Relaxed structures: Pm-3m NdZn(110) on I-42d AgInS2(101)

6 cells of NdZn(110) on 3 of AgInS2(101), with [001] along [1-3-1]; the film is strained by +0.2% and −1.5% in the plane and +0.9% along its normal. The learned potential PET-MAD placed the film on the substrate, for up to three pairs of terminations. DFT then relaxed up to 6 Å on each side of the interface, with the rest of the substrate held and the rest of the film rigid, and the same atoms of each slab alone.

The interface (30 Ag, 30 In, 30 Nd, 60 S and 30 Zn atoms), relaxed in r2SCAN+rVV10:
180
Lattice="8.8153 6.3365 0 -8.8153 6.3365 0 0 0 51.2" pbc="T T F"
S -6.958 7.356 6.742
S -1.082 7.356 6.742
S 4.795 7.356 6.742
Ag -2.833 5.902 7.357
Ag 3.044 5.902 7.357
Ag 0.106 12.238 7.357
Ag 0.291 2.361 8.095
Ag -2.648 8.698 8.095
Ag 3.229 8.698 8.095
S -4.55 4.72 8.474
S 1.327 4.72 8.474
S -1.611 11.057 8.474
In -5.962 6.768 8.881
In -0.085 6.768 8.881
In 5.792 6.768 8.881
S -1.586 2.314 9.684
S -4.524 8.65 9.684
S 1.353 8.65 9.684
In -2.938 4.29 10.33
In 2.939 4.29 10.33
In 0.001 10.626 10.33
S -7.326 6.169 10.893
S -1.449 6.169 10.893
S 4.428 6.169 10.893
Ag 0 1.772 11.61
Ag -2.938 8.108 11.61
Ag 2.938 8.108 11.61
S -4.348 3.697 12.261
S 1.529 3.696 12.261
S -1.409 10.033 12.261
Ag -5.877 5.621 12.912
Ag 0 5.621 12.912
Ag 5.877 5.621 12.912
S -1.469 1.238 13.616
S -4.408 7.574 13.616
S 1.469 7.574 13.616
In -2.938 3.134 14.214
In 2.938 3.134 14.214
In 0 9.471 14.214
S -1.529 5.059 14.865
S 4.348 5.059 14.865
S 1.409 11.396 14.865
In 0 0.647 15.516
In -2.938 6.984 15.516
In 2.938 6.984 15.516
S 1.469 2.544 16.113
S -1.469 8.881 16.113
S 4.408 8.881 16.113
Ag -5.877 4.497 16.817
Ag 0 4.497 16.817
Ag 5.877 4.497 16.817
S -4.348 6.422 17.468
S 1.529 6.422 17.468
S 7.406 6.422 17.468
Ag -5.877 8.347 18.119
Ag 0 8.347 18.119
Ag 5.877 8.347 18.119
S -1.469 3.963 18.823
S 4.408 3.963 18.823
S 1.469 10.299 18.823
In -2.938 5.86 19.421
In 2.938 5.86 19.421
In 0 12.196 19.421
S 1.409 1.448 20.071
S -1.529 7.785 20.071
S 4.348 7.785 20.071
In 0 3.373 20.722
In -2.938 9.709 20.722
In 2.938 9.709 20.722
S -4.408 5.27 21.32
S 1.469 5.27 21.32
S -1.469 11.606 21.32
Ag -5.877 7.222 22.024
Ag 0 7.222 22.024
Ag 5.877 7.222 22.024
S -1.409 2.811 22.675
S -4.348 9.147 22.675
S 1.529 9.147 22.675
Ag -2.938 4.735 23.326
Ag 2.938 4.735 23.326
Ag 0 11.072 23.326
S -7.346 6.688 24.03
S -1.469 6.688 24.03
S 4.408 6.688 24.03
In 0 2.248 24.627
In -2.938 8.585 24.627
In 2.938 8.585 24.627
S -4.468 4.173 25.278
S 1.409 4.173 25.278
S -1.529 10.51 25.278
In -5.877 6.098 25.929
In 0 6.098 25.929
In 5.877 6.098 25.929
S -4.336 7.931 26.548
S -1.426 1.609 26.555
S 1.516 7.949 26.562
Ag 3.197 3.668 27.041
Ag -2.785 3.667 27.145
Ag 0.06 9.962 27.205
S -1.505 5.749 27.856
S 4.4 5.704 27.888
S -7.122 5.386 27.965
Ag 0.05 0.898 28.502
S 1.387 3.171 28.799
Ag 2.797 7.694 28.751
Ag -3.363 7.396 28.994
S -1.549 9.18 29.043
S 4.66 9.316 29.193
In -5.024 5.399 29.487
In 5.765 4.679 29.627
In 0.116 5.137 29.569
S 7.398 6.32 30.706
S 1.354 7.021 30.806
In 1.094 2.104 31.02
In 5.734 8.254 31.213
In -0.463 8.918 31.321
S 4.124 3.899 31.389
S -0.848 3.797 31.493
S -2.288 6.829 31.848
S -5.809 4.751 31.972
Nd -4.965 7.55 32.309
Nd 0.471 12.145 32.996
Nd 2.874 8.427 33.134
Nd -2.939 4.424 33.341
Nd 6.061 4.494 33.291
Nd 0.152 5.952 33.343
Zn 3.025 4.496 33.595
Zn 0.98 2.713 33.764
Zn 5.722 7.566 33.834
Zn -2.442 7.645 34.03
Zn -0.059 9.236 33.965
Zn -5.629 5.267 34.238
Zn -4.303 9.251 35.407
Zn -7.019 7.216 35.505
Zn 4.511 9.361 35.72
Zn 1.525 7.277 35.897
Zn -1.206 11.576 35.897
Zn -1.226 5.279 35.978
Nd -1.195 2.033 36.061
Nd 4.496 6.195 36.097
Nd 1.753 4.069 36.198
Nd -4.139 6.305 36.332
Nd 1.641 10.399 36.31
Nd -1.312 8.459 36.424
Zn 0.228 3.065 38.76
Nd -2.711 4.121 38.76
Zn -5.649 5.177 38.76
Zn 3.166 5.177 38.76
Nd -8.588 6.233 38.76
Nd 0.228 6.233 38.76
Zn -2.711 7.289 38.76
Zn 6.105 7.289 38.76
Nd -5.649 8.345 38.76
Nd 3.166 8.345 38.76
Zn 0.228 9.401 38.76
Nd -2.711 10.457 38.76
Nd -1.242 1.997 41.353
Nd 1.696 4.109 41.353
Nd -4.18 6.221 41.353
Nd 4.635 6.221 41.353
Nd -1.242 8.333 41.353
Nd 1.697 10.445 41.353
Zn -4.175 3.064 41.684
Zn -1.236 5.176 41.684
Zn -7.113 7.288 41.684
Zn 1.702 7.288 41.684
Zn -4.175 9.4 41.684
Zn -1.236 11.512 41.684
Zn 0.253 3.031 43.921
Zn -5.624 5.144 43.921
Zn 3.191 5.144 43.921
Zn -2.686 7.256 43.921
Zn 6.13 7.256 43.921
Zn 0.253 9.368 43.921
Nd -2.686 4.089 44.244
Nd -8.563 6.201 44.244
Nd 0.252 6.201 44.244
Nd -5.625 8.313 44.244
Nd 3.19 8.313 44.244
Nd -2.686 10.425 44.244

The strained slab of Pm-3m NdZn(110) alone (30 Nd and 30 Zn atoms), relaxed in r2SCAN+rVV10:
60
Lattice="8.8153 6.3365 0 -8.8153 6.3365 0 0 0 24" pbc="T T F"
Nd -2.565 3.981 6.837
Nd -8.442 6.095 6.836
Nd 0.373 6.095 6.837
Nd -5.504 8.207 6.838
Nd 3.311 8.207 6.838
Nd -2.565 10.317 6.837
Zn 0.374 2.927 6.957
Zn -5.503 5.039 6.957
Zn 3.312 5.039 6.957
Zn -2.566 7.149 6.957
Zn 6.25 7.15 6.958
Zn 0.374 9.263 6.957
Zn -4.036 2.93 9.301
Zn -1.098 5.042 9.298
Zn -6.974 7.156 9.299
Zn 1.841 7.156 9.3
Zn -4.036 9.267 9.3
Zn -1.098 11.379 9.298
Nd -1.096 1.875 9.451
Nd 1.842 3.988 9.451
Nd -4.034 6.099 9.451
Nd 4.78 6.099 9.452
Nd -1.096 8.211 9.451
Nd 1.841 10.325 9.451
Zn 0.368 2.935 11.98
Nd -2.57 3.991 11.98
Zn -5.508 5.047 11.98
Zn 3.307 5.047 11.98
Nd -8.447 6.103 11.98
Nd 0.368 6.103 11.98
Zn -2.57 7.159 11.98
Zn 6.245 7.159 11.98
Nd -5.508 8.215 11.98
Nd 3.307 8.215 11.98
Zn 0.368 9.271 11.98
Nd -2.57 10.328 11.98
Nd -1.101 1.867 14.573
Nd 1.837 3.979 14.573
Nd -4.04 6.092 14.573
Nd 4.776 6.091 14.573
Nd -1.101 8.204 14.573
Nd 1.837 10.316 14.573
Zn -4.034 2.934 14.904
Zn -1.096 5.046 14.904
Zn -6.972 7.158 14.904
Zn 1.843 7.158 14.904
Zn -4.034 9.271 14.904
Zn -1.096 11.383 14.904
Zn 0.394 2.902 17.141
Zn -5.483 5.014 17.141
Zn 3.332 5.014 17.141
Zn -2.545 7.126 17.141
Zn 6.271 7.126 17.141
Zn 0.394 9.238 17.141
Nd -2.546 3.959 17.464
Nd -8.422 6.071 17.464
Nd 0.393 6.071 17.464
Nd -5.484 8.184 17.464
Nd 3.331 8.184 17.464
Nd -2.546 10.296 17.464

The interface (30 Ag, 30 In, 30 Nd, 60 S and 30 Zn atoms), relaxed in r2SCAN+rVV10:
180
Lattice="8.8153 6.3365 0 -8.8153 6.3365 0 0 0 51.2" pbc="T T F"
S -4.534 4.84 6.737
S 1.343 4.84 6.737
S -1.595 11.176 6.737
S -1.465 2.443 7.642
S -4.404 8.779 7.642
S 1.473 8.779 7.642
In -5.5 6.646 7.939
In 0.377 6.646 7.939
In 6.254 6.646 7.939
In -2.928 4.234 8.455
In 2.949 4.234 8.455
In 0.01 10.57 8.455
S -7.504 6.24 9.249
S -1.627 6.24 9.249
S 4.25 6.24 9.249
Ag -0.201 1.953 9.759
Ag -3.14 8.29 9.759
Ag 2.737 8.29 9.759
S -4.314 3.68 10.47
S 1.563 3.679 10.47
S -1.376 10.016 10.47
Ag -5.857 5.591 11.089
Ag 0.02 5.591 11.089
Ag 5.897 5.591 11.089
S -1.469 1.238 11.841
S -4.408 7.574 11.841
S 1.469 7.574 11.841
In -2.938 3.134 12.439
In 2.938 3.134 12.439
In 0 9.471 12.439
S -1.529 5.059 13.09
S 4.348 5.059 13.09
S 1.409 11.396 13.09
In 0 0.647 13.741
In -2.938 6.984 13.741
In 2.938 6.984 13.741
S 1.469 2.544 14.338
S -1.469 8.881 14.338
S 4.408 8.881 14.338
Ag -5.877 4.497 15.043
Ag 0 4.497 15.043
Ag 5.877 4.497 15.043
S -4.348 6.422 15.693
S 1.529 6.422 15.693
S 7.406 6.422 15.693
Ag -5.877 8.347 16.344
Ag 0 8.347 16.344
Ag 5.877 8.347 16.344
S -1.469 3.963 17.048
S 4.408 3.963 17.048
S 1.469 10.299 17.048
In -2.938 5.86 17.646
In 2.938 5.86 17.646
In 0 12.196 17.646
S 1.409 1.448 18.297
S -1.529 7.785 18.297
S 4.348 7.785 18.297
In 0 3.373 18.948
In -2.938 9.709 18.948
In 2.938 9.709 18.948
S -4.408 5.27 19.545
S 1.469 5.27 19.545
S -1.469 11.606 19.545
Ag -5.877 7.222 20.249
Ag 0 7.222 20.249
Ag 5.877 7.222 20.249
S -1.409 2.811 20.9
S -4.348 9.147 20.9
S 1.529 9.147 20.9
Ag -2.938 4.735 21.551
Ag 2.938 4.735 21.551
Ag 0 11.072 21.551
S -7.346 6.688 22.255
S -1.469 6.688 22.255
S 4.408 6.688 22.255
In 0 2.248 22.853
In -2.938 8.585 22.853
In 2.938 8.585 22.853
S -4.468 4.173 23.503
S 1.409 4.173 23.503
S -1.529 10.51 23.503
In -5.877 6.098 24.154
In 0 6.098 24.154
In 5.877 6.098 24.154
S -1.469 1.659 24.752
S -4.408 7.995 24.752
S 1.469 7.995 24.752
Ag -2.938 3.611 25.456
Ag 2.938 3.611 25.456
Ag 0 9.948 25.456
S -7.286 5.536 26.107
S -1.409 5.536 26.107
S 4.468 5.536 26.107
Ag -2.948 7.452 26.72
Ag -0.09 1.021 26.785
Ag 2.731 7.305 26.899
S 1.381 3.033 27.368
S 4.291 9.329 27.355
S -1.493 9.373 27.451
In -5.885 4.929 28.03
In 5.946 5.015 28.03
In -0.056 4.944 28.111
S -4.272 6.669 28.751
S 7.204 7 28.765
In 3.185 2.413 28.899
S 1.369 6.786 28.985
In -3.197 2.497 29.362
In -0.046 8.827 29.396
S 1.084 11.043 29.674
S 4.408 4.358 29.865
S -1.452 4.174 30.058
Ag -0.412 0.404 31.059
S 2.444 1.831 31.183
Ag 2.024 5.178 31.153
S 3.95 8.363 31.152
Ag -4.357 6.02 31.362
S -1.167 8.458 31.665
Ag 2.278 10.545 31.775
Ag 0.259 3.042 32.049
Ag 5.757 6.538 31.977
Nd -4.03 9.288 32.421
Nd -1.282 5.601 32.575
Nd 1.8 7.505 33.134
Nd -0.906 11.01 33.375
Zn -1.228 1.456 33.475
Nd -3.976 3.278 33.49
Nd -6.978 6.901 33.484
Zn 1.81 4.438 33.658
Zn 4.4 5.619 33.868
Zn -3.949 6.416 33.857
Zn -1.521 8.15 34.098
Zn 1.87 10.202 34.23
Zn 0.285 6.194 35.532
Zn -5.292 8.449 35.497
Zn -2.975 10.085 35.581
Nd 0.099 2.935 35.822
Zn 3.135 8.32 35.884
Zn 0.18 12.358 35.993
Nd 6.078 6.993 36.072
Zn -2.797 3.904 36.227
Nd 3.058 5.032 36.312
Nd -2.703 7.005 36.316
Nd -5.671 5.22 36.429
Nd 0.166 9.237 36.375
Zn -1.265 1.862 38.777
Zn 1.673 3.974 38.777
Nd -1.265 5.03 38.777
Zn -4.204 6.086 38.777
Zn 4.612 6.086 38.777
Nd -7.142 7.143 38.777
Nd 1.673 7.143 38.777
Zn -1.265 8.199 38.777
Nd -4.204 9.255 38.777
Nd 4.612 9.255 38.777
Zn 1.673 10.311 38.777
Nd -1.265 11.367 38.777
Nd 0.204 2.906 41.37
Nd -5.673 5.019 41.37
Nd 3.142 5.019 41.37
Nd -2.735 7.131 41.37
Nd 6.08 7.131 41.37
Nd 0.203 9.243 41.37
Zn -2.729 3.973 41.701
Zn 0.209 6.085 41.701
Zn -5.668 8.198 41.701
Zn 3.148 8.198 41.701
Zn -2.729 10.31 41.701
Zn 0.209 12.422 41.701
Zn -1.24 1.829 43.938
Zn 1.698 3.941 43.938
Zn -4.178 6.053 43.938
Zn 4.637 6.053 43.938
Zn -1.24 8.165 43.938
Zn 1.698 10.278 43.938
Nd -1.241 4.998 44.261
Nd -7.118 7.111 44.261
Nd 1.698 7.111 44.261
Nd -4.179 9.223 44.261
Nd 4.636 9.223 44.261
Nd -1.241 11.335 44.261
